Relaxed structures: amorphous Al47Ti30Hf15Lu8 oxide

A learned potential made each cell by melting and quenching, and DFT then relaxed it at 0 K.

A cell of the glass, with its volume free (Al17Hf5Lu3O62Ti11), relaxed in r2SCAN+rVV10:
98
Lattice="10.2825 0 0 0 10.2825 0 0 0 10.2825" pbc="T T T"
O 5.766 5.681 0.086
O 9.084 8.852 0.326
O 0.711 5.531 0.473
Ti 9.65 6.96 0.592
Ti 10.09 0.081 0.696
O 4.143 2.575 0.901
O 9.091 3.4 0.876
O 6.473 3.318 0.962
Al 0.551 3.717 0.976
O 3.315 5.478 0.958
Hf 5.138 7.478 1.098
O 3.131 8.312 1.119
O 1.115 1.981 1.342
Ti 4.96 4.527 1.335
O 8.323 6.002 1.492
O 6.808 8.639 1.461
O 8.788 0.557 1.901
Ti 1.881 6.058 2.137
O 6.219 1.106 2.239
Hf 7.919 2.375 2.229
O 0.948 9.896 2.181
O 0.614 7.346 2.288
O 5.642 5.923 2.506
Al 4.636 1.873 2.629
O 1.153 4.406 2.616
O 3.241 0.717 2.671
Al 3.136 9.232 2.675
O 4.409 3.672 3.025
O 4.719 8.467 2.957
Ti 1.309 1.335 3.107
Ti 7.524 5.569 3.144
Hf 7.241 9.672 3.152
O 9.996 2.506 3.425
O 7.375 3.832 3.478
Al 0.383 8.789 3.508
O 3.012 6.089 3.625
O 8.905 8.502 3.593
O 9.289 5.64 3.991
Al 0.059 4.201 4.125
O 2.133 8.793 4.051
O 7.845 1.289 4.328
Ti 3.242 4.337 4.322
O 5.051 1.627 4.393
O 2.38 2.445 4.356
O 0.381 0.321 4.486
O 7.067 6.646 4.555
Lu 5.04 7.385 4.829
O 6.329 9.267 4.833
Al 9.482 1.565 5.048
Al 8.804 7.146 5.007
O 1.461 4.683 5.163
Al 3.567 1.521 5.252
Al 6.471 1.807 5.375
O 0.477 7.499 5.422
O 9.513 3.367 5.551
O 4.265 4.688 5.696
Al 1.973 8.976 5.859
O 3.046 0.082 6.01
Ti 1.7 6.269 6.041
O 8.505 8.468 6.128
O 6.626 3.424 6.202
O 3.063 7.499 6.156
Ti 8.346 4.251 6.582
O 8.772 5.975 6.593
Al 7.005 9.196 6.594
O 6.669 0.725 6.773
O 9.4 1.168 6.799
O 4.217 2.114 6.774
O 5.724 7.941 6.891
Al 5.031 3.594 7.282
O 0.91 9.332 7.311
Al 3.482 0.738 7.695
O 1.195 5.978 7.729
Lu 9.611 7.77 7.789
Al 0.437 0.664 7.857
O 1.932 1.542 8.144
O 8.587 3.512 8.21
Hf 7.862 1.443 8.267
O 3.881 4.45 8.312
Al 4.698 8.031 8.254
O 3.514 9.331 8.268
O 7.873 9.392 8.327
O 6.153 2.958 8.68
Hf 2.452 5.338 9.214
O 3.542 7.07 9.186
O 9.693 0.936 9.322
O 4.147 1.217 9.293
O 8.774 6.478 9.357
O 0.862 7.791 9.65
O 5.722 8.403 9.637
Ti 2.388 8.65 9.677
O 1.73 3.496 9.879
Lu 7.692 4.655 9.932
O 6.896 0.805 9.972
Ti 2.504 1.815 10.046
Al 7.25 9.273 10.028
O 1.733 0.058 10.149
Al 5.551 2.023 10.096

A cell of the glass, with its volume free (Al17Hf6Lu3O64Ti11), relaxed in r2SCAN+rVV10:
101
Lattice="10.4283 0 0 0 10.4283 0 0 0 10.4283" pbc="T T T"
Al 0.888 0.024 0.195
Al 3.848 1.957 0.216
Al 3.305 5.071 0.177
Al 0.718 5.967 0.227
O 5.292 8.776 0.152
O 7.456 0.004 0.294
O 4.867 6.199 0.387
Al 8.476 8.973 0.439
O 2.441 9.712 0.443
O 2.366 6.583 0.495
O 4.342 3.639 0.643
O 1.602 4.334 0.572
Al 7.664 1.699 0.919
O 7.278 3.601 0.871
O 9.951 9.686 1.079
O 0.584 1.513 1.223
O 7.624 7.641 1.332
Hf 8.212 5.505 1.5
O 10.077 6.364 1.584
Hf 5.663 7.57 1.772
O 3.387 1.458 1.853
O 6.083 1.749 2.024
Ti 5.645 3.567 2.02
Al 3.022 10.186 2.038
Al 10.199 0.48 2.541
O 8.556 1.419 2.46
O 6.4 5.396 2.518
O 4.27 9.032 2.458
O 9.337 4.314 2.818
O 1.481 10.205 2.868
Lu 2.145 2.777 3.123
O 6.699 9.605 3.122
Al 0.233 5.687 3.155
O 1.15 7.332 3.249
O 4.373 4.007 3.258
Al 6.752 1.129 3.633
O 1.714 4.802 3.665
Al 8.929 2.851 3.772
O 0.089 1.819 3.866
O 5.246 7.268 3.857
O 8.355 7.277 3.899
O 9.822 9.645 3.914
O 7.123 2.881 4.115
Ti 1.213 8.779 4.153
Ti 8.042 8.997 4.165
Ti 4.84 9.158 4.307
Hf 5.23 5.282 4.546
O 3.065 9.494 4.551
O 5.394 0.553 4.816
O 3.142 2.083 4.79
O 8.064 0.57 4.902
O 10.243 5.736 4.899
Al 1.691 5.799 5.258
O 7.175 5.382 5.407
Al 8.696 6.358 5.363
Ti 10.132 0.766 5.552
O 9.134 3.063 5.635
O 3.56 5.529 5.746
O 1.788 7.567 5.68
O 5.246 3.606 5.84
O 7.052 8.8 5.775
Ti 4.305 1.886 6.011
O 0.855 9.79 5.975
O 4.553 8.444 6.135
O 0.81 1.899 6.41
Hf 7.222 3.564 6.412
Ti 2.799 9.011 6.487
Ti 7.365 0.157 6.655
O 1.368 4.74 6.677
Al 10.403 3.601 6.845
O 9.21 7.244 6.807
O 3.233 0.415 7.041
O 6.581 1.711 6.975
O 9.096 0.134 7.117
Al 3.073 4.56 7.216
Ti 5.984 8.057 7.295
O 3.273 2.82 7.37
O 8.811 4.363 7.737
O 6.876 6.519 7.729
Lu 0.031 8.812 7.876
Ti 1.961 1.537 7.99
O 2.219 8.561 8.119
O 6.383 9.647 8.132
O 0.637 3.047 8.387
O 6.399 4.011 8.44
O 4.742 7.295 8.375
Hf 8.882 6.365 8.602
O 3.7 5.045 8.816
O 0.695 0.239 8.901
Ti 5.643 5.688 9.016
O 0.349 6.757 9.108
O 8.733 8.318 9.273
Al 7.912 3.838 9.512
O 5.066 1.166 9.774
O 2.325 1.996 9.776
Al 5.977 10.178 9.811
O 8.725 2.263 9.933
Lu 3.339 8.066 9.853
O 7.386 5.716 9.971
O 9.53 4.707 10.242
Hf 0.294 2.949 10.264

A cell of the glass, with its volume free (Al17Hf5Lu3O62Ti11), relaxed in r2SCAN+rVV10:
98
Lattice="10.2894 0 0 0 10.2894 0 0 0 10.2894" pbc="T T T"
O 1.418 4.281 0.027
Al 9.43 9.588 0.002
Al 6.519 0.448 0.068
Al 8.417 7.028 0.302
O 8.244 0.693 0.379
O 4.276 3.908 0.359
O 2.292 1.247 0.478
O 0.682 8.809 0.671
Hf 5.016 7.862 0.796
O 3.151 8.738 0.944
O 7.878 3.481 0.951
Al 2.86 4.977 1.023
Al 1.815 7.515 1.011
Hf 9.781 4.445 1.055
O 8.38 8.608 1.117
O 10.238 2.271 1.307
O 5.91 9.746 1.417
Al 5.608 2.999 1.462
Al 8.456 1.861 1.7
O 4.205 6.176 1.675
O 8.724 6.059 1.838
O 1.552 6.066 1.927
Al 2.722 1.997 2.006
O 4.422 1.723 2.052
O 2.605 3.711 2.35
O 6.207 7.456 2.528
Al 7.287 8.853 2.481
O 6.783 1.936 2.564
O 5.835 4.244 2.836
O 10.019 3.898 3.043
Al 5.438 5.95 2.998
Al 5.376 0.655 3.108
O 9.035 0.969 3.182
O 1.749 1.19 3.308
Al 8.828 6.647 3.472
Ti 0.115 2.16 3.707
O 8.61 8.392 3.676
Lu 1.522 4.919 3.777
O 4.038 9.849 3.849
O 6.622 9.847 3.856
O 0.086 6.447 4.21
Ti 6.568 3.215 4.315
Al 2.482 0.049 4.478
O 5.161 1.941 4.548
O 7.557 5.96 4.455
O 4.75 6.423 4.542
Hf 8.497 10.026 4.888
O 8.288 3.44 4.973
O 0.875 3.269 5.119
Lu 5.188 8.548 5.235
O 1.678 9.013 5.289
O 9.975 1.085 5.404
O 2.281 5.921 5.516
O 5.96 4.332 5.661
O 7.436 1.273 5.791
Hf 0.751 7.3 5.876
O 2.535 1.138 5.952
O 3.449 3.664 5.975
Ti 4.235 1.901 6.12
Ti 7.668 5.224 6.112
Ti 4.032 5.644 6.077
O 4.866 0.062 6.434
O 9.635 8.958 6.411
O 7.127 9.073 6.38
Ti 8.841 2.344 6.585
O 9.194 6.469 6.614
Ti 1.716 3.324 6.766
O 3.956 7.398 6.762
Lu 1.034 10.258 7.196
O 6.798 6.53 7.292
Ti 6.409 0.46 7.356
O 8.322 3.93 7.372
Ti 8.273 7.892 7.371
O 0.399 2.1 7.541
O 5.362 2.198 7.577
O 1.074 4.673 7.645
O 1.342 7.24 7.793
O 4.369 5.096 7.996
O 7.954 1.582 8.126
O 2.808 2.707 8.428
Al 3.064 7.695 8.366
O 2.583 9.414 8.596
Al 5.822 6.11 8.761
Ti 4.544 3.425 8.875
O 6.209 9.877 8.897
O 6.404 4.399 9.048
Al 0.969 5.823 8.971
O 8.811 8.391 9.003
O 4.642 7.43 9.179
O 0.359 0.313 9.342
Ti 7.704 3.147 9.262
O 9.508 3.431 9.479
Hf 0.933 2.354 9.598
O 9.749 6.052 9.877
O 2.365 6.562 9.866
O 6.003 2.135 10.142
O 6.718 6.786 10.185
Al 2.005 9.871 10.222

A cell of the glass, with its volume free (Al17Hf6Lu3O64Ti11), relaxed in r2SCAN+rVV10:
101
Lattice="10.4142 0 0 0 10.4142 0 0 0 10.4142" pbc="T T T"
Ti 3.617 10.023 0.157
O 4.289 4.559 0.398
Ti 8.857 9.501 0.482
O 1.027 4.98 0.718
O 6.201 6.412 0.743
O 7.1 10.14 0.68
O 1.943 0.723 0.828
Ti 6.782 1.573 0.757
O 8.24 4.531 0.767
Ti 8.138 6.405 0.845
Al 4.316 2.774 0.945
O 2.862 6.657 0.906
Al 1.302 2.301 1.141
O 10.314 8.128 1.172
O 4.467 0.994 1.418
Al 2.762 4.962 1.521
O 2.73 3.133 1.649
Hf 5.827 8.5 1.751
O 5.79 3.219 1.852
Al 5.483 5.102 1.871
Hf 1.389 9.517 1.918
O 3.553 9.162 1.975
O 9.788 10.401 1.985
O 10.349 2.735 2.111
O 7.878 7.924 2.129
O 7.569 1.65 2.383
O 9.395 6.028 2.541
O 3.97 5.227 2.825
Al 9.292 1.56 2.946
Al 9.778 7.733 2.891
Al 3.967 0.173 3.045
O 6.895 5.082 3.005
Al 6.976 3.265 3.222
O 5.572 7.223 3.24
O 5.704 9.862 3.197
O 1.014 8.125 3.444
O 2.183 0.002 3.616
Ti 9.794 4.528 3.705
O 8.641 3.138 3.805
O 1.217 4.662 3.815
Hf 7.357 6.721 4.216
O 9.009 8.188 4.404
O 9.71 0.891 4.548
O 4.395 1.015 4.591
Lu 4.109 6.341 4.633
O 6.16 2.978 4.73
O 8.855 5.45 5.023
O 3.956 8.737 4.968
Hf 1.955 8.92 5.078
Ti 5.59 9.947 5.121
O 7.139 0.616 5.301
Al 4.519 2.621 5.292
Ti 1.849 3.942 5.395
O 3.699 4.184 5.358
O 6.805 8.424 5.422
O 2.08 2.147 5.456
O 6.017 5.946 5.564
O 2.043 6.765 5.553
Hf 8.722 9.746 5.637
O 10.293 3.366 5.701
Al 0.421 1.532 5.8
Al 7.062 2.275 6.176
O 0.437 9.955 6.178
Al 9.292 4.533 6.659
O 7.594 3.92 6.834
O 5.303 2.286 6.921
O 5.542 9.839 7.031
Al 6.5 5.28 7.104
O 2.447 8.669 7.14
O 8.374 1.452 7.233
O 1.581 4.591 7.167
O 9.939 6.147 7.181
Al 6.604 8.209 7.247
Ti 1.372 6.59 7.264
O 8.356 8.843 7.422
O 0.627 1.613 7.658
Al 4.079 9.11 7.67
O 7.394 6.609 7.822
O 4.984 7.603 7.846
O 5.228 4.819 8.226
Al 1.241 3.201 8.322
Al 9.015 7.313 8.337
O 9.747 3.763 8.388
Lu 1.209 9.931 8.42
Ti 4.673 3.082 8.46
O 0.342 7.916 8.55
Ti 9.282 1.752 8.717
O 2.948 2.948 8.705
O 2.408 6.365 8.768
O 3.427 10.387 8.767
O 9.682 0.015 9.532
Lu 4.444 6.45 9.625
O 9.596 6.039 9.847
O 5.374 2.227 9.919
O 0.586 2.673 9.977
O 8.244 7.961 9.995
O 8.128 2.152 10.098
Hf 1.168 6.95 10.306
O 4.88 8.694 10.32
O 1.993 8.909 10.349
Ti 9.829 4.234 10.381

A cell of the glass, with its volume free (Al17Hf5Lu3O62Ti11), relaxed in r2SCAN+rVV10:
98
Lattice="10.3685 0 0 0 10.3685 0 0 0 10.3685" pbc="T T T"
O 6.841 9.574 0.14
O 0.945 0.449 0.187
Ti 2.418 1.492 0.367
Ti 6.19 7.098 0.356
O 5.882 5.398 0.462
O 1.75 6.53 0.525
Al 10.032 3.32 0.565
O 3.583 4.014 0.816
O 9.127 9.477 0.83
O 3.719 0.129 0.941
Ti 5.883 3.668 1.331
Ti 9.537 0.816 1.366
O 4.393 7.512 1.482
O 9.749 6.442 1.629
Al 7.548 9.387 1.792
O 5.26 1.992 1.863
O 6.984 7.663 1.92
O 2.352 2.078 2.154
O 9.862 2.788 2.22
Al 1.052 6.594 2.177
O 7.894 0.777 2.272
O 7.327 4.057 2.323
Al 4.446 0.586 2.487
Ti 2.997 3.863 2.665
O 0.313 0.327 2.848
O 5.768 9.708 2.933
O 1.61 5.143 3.032
Al 5.27 7.908 3.033
O 4.665 4.393 3.112
O 1.137 8.069 3.112
Al 8.584 3.338 3.362
Lu 8.336 6.58 3.409
O 8.537 8.98 3.426
O 3.333 0.478 3.85
Ti 1.581 1.361 3.896
O 6.155 6.64 3.941
O 9.423 4.745 4.037
Ti 0.045 9.146 4.012
Hf 7.42 0.381 4.256
O 2.328 3.154 4.279
O 4.017 8.237 4.32
Al 0.709 4.106 4.456
Al 5.283 5.258 4.531
O 7.788 2.344 4.551
O 5.624 1.304 4.83
O 0.145 2.349 4.823
O 9.774 7.392 5.024
O 1.049 10.294 5.12
Hf 4.527 10.052 5.351
O 6.267 4.362 5.594
O 3.924 5.678 5.624
O 8.821 0.124 5.743
Al 3.394 7.304 5.682
O 6.481 9.459 5.672
Al 6.314 2.639 5.834
O 0.9 4.958 6.046
Ti 0.214 6.657 6.419
O 1.791 7.746 6.438
Hf 10.318 1.287 6.647
O 3.315 0.406 6.746
O 1.69 2.351 6.915
O 4.065 8.474 6.867
O 4.854 2.747 6.958
O 7.359 1.949 7.187
Ti 7.508 10.359 7.234
O 5.96 6.773 7.284
Al 2.463 9.296 7.361
Al 3.337 2.078 7.498
Lu 4.946 4.863 7.497
Al 1.069 3.915 7.565
O 9.269 6.373 7.62
O 9.837 3.018 7.72
O 0.937 10.193 7.694
Al 5.643 8.446 7.776
Al 7.544 6.505 7.986
O 7.516 8.508 7.954
O 5.744 10.284 7.998
O 2.925 3.942 8.206
O 7.125 4.751 8.212
O 8.818 0.178 8.488
Hf 8.029 3.118 8.795
O 0.936 5.315 8.751
O 2.414 8.814 9.15
O 3.454 1.569 9.224
O 3.678 6.106 9.214
O 10.058 8.262 9.296
Al 0.78 9.591 9.321
O 5.061 8.105 9.471
Al 8.356 9.021 9.522
Ti 2.525 4.744 9.816
O 7.871 7.014 9.792
Hf 9.949 6.332 9.924
Lu 5.426 0.787 9.983
O 6.42 2.749 10.069
O 9.092 4.498 10.073
Ti 3.418 7.611 10.218
O 9.098 1.944 10.327
O 1.313 3.209 10.357

A cell of the glass, with its volume free (Al18Hf6Lu2O64Ti11), relaxed in r2SCAN+rVV10:
101
Lattice="10.5289 0 0 0 10.5289 0 0 0 10.5289" pbc="T T T"
O 5.769 3.59 0.005
O 3.743 0.828 0.054
Hf 1.734 1.546 0.092
O 0.418 7.293 0.128
O 2.854 3.413 0.186
Al 8.375 1.662 0.315
O 10.299 1.94 0.264
Hf 7.482 5.067 0.297
Al 1.736 8.548 0.334
Ti 4.942 2.138 0.721
O 2.801 7.267 0.836
O 6.507 1.298 0.936
O 8.433 3.377 0.871
O 8.622 6.73 0.908
O 0.484 4.758 1.044
Al 9.881 9.815 1.014
O 1.102 10.111 0.964
O 8.68 0.428 1.563
Al 10.21 3.225 1.585
Al 10.403 6.365 1.631
Al 2.85 3.71 1.932
O 6.579 5.709 2.004
O 1.545 2.506 2.138
O 9.556 8.607 2.281
O 4.342 2.707 2.417
O 3.49 5.208 2.521
Al 2.879 7.021 2.591
Hf 6.946 0.226 2.701
O 6.674 8.766 2.757
Hf 7.906 7.178 2.869
O 4.916 0.088 2.971
O 9.383 5.691 3.046
O 1.14 6.677 2.996
Al 5.209 5.58 3.133
O 9.688 2.657 3.229
O 4.56 7.202 3.274
O 2.804 8.817 3.305
O 6.862 1.989 3.756
Ti 4.746 9.005 3.78
Al 9.697 9.428 3.85
O 0.655 10.301 3.901
Al 5.24 2.611 4.009
Al 0.211 5.658 4.131
O 8.403 0.034 4.292
Lu 1.181 1.976 4.261
O 5.577 4.308 4.316
O 1.168 4.208 4.428
O 6.765 6.525 4.445
O 9.113 7.934 4.606
Ti 8.608 2.316 4.707
Ti 1.974 9.427 4.948
O 6.095 9.608 5.194
O 4.337 1.895 5.318
O 3.775 8.919 5.533
O 10.127 1.765 5.618
O 8.284 3.952 5.567
Ti 6.842 5.224 5.623
O 2.956 5.742 5.812
O 2.055 0.522 5.915
O 10.477 5.796 5.896
Al 7.568 10.292 5.942
O 0.928 8.446 6.052
Ti 1.593 4.671 6.249
O 7.64 1.483 6.326
O 2.019 2.879 6.413
Ti 9.421 7.594 6.426
O 5.488 5.268 6.837
O 8.139 6.282 6.765
Ti 5.13 9.394 6.82
Ti 3.493 1.708 6.886
O 8.724 9.286 6.86
Ti 0.589 1.433 7.328
Ti 3.728 6.477 7.3
Hf 9.338 4.745 7.635
O 5.151 7.719 7.608
O 6.621 10.042 7.631
O 3.966 10.511 7.742
O 0.286 10.337 7.823
Al 8.037 2.125 7.885
O 9.723 2.696 7.893
Al 1.14 8.691 7.917
O 4.613 2.512 8.042
O 0.834 4.786 8.026
O 2.316 7.262 8.042
O 10.229 7.585 8.145
O 7.41 3.738 8.247
O 1.897 1.704 8.649
Hf 5.408 4.22 8.587
O 3.607 5.19 8.598
Al 8.158 9.704 8.663
O 7.634 8.035 9.088
O 8.053 0.974 9.214
Al 5.964 7.663 9.248
O 2.199 9.318 9.343
O 8.98 5.579 9.385
Al 3.854 9.98 9.452
O 6.064 5.951 9.647
Al 9.257 7.432 9.735
Lu 1.842 5.515 9.841
O 5.055 8.906 9.993
O 9.404 9.305 9.964
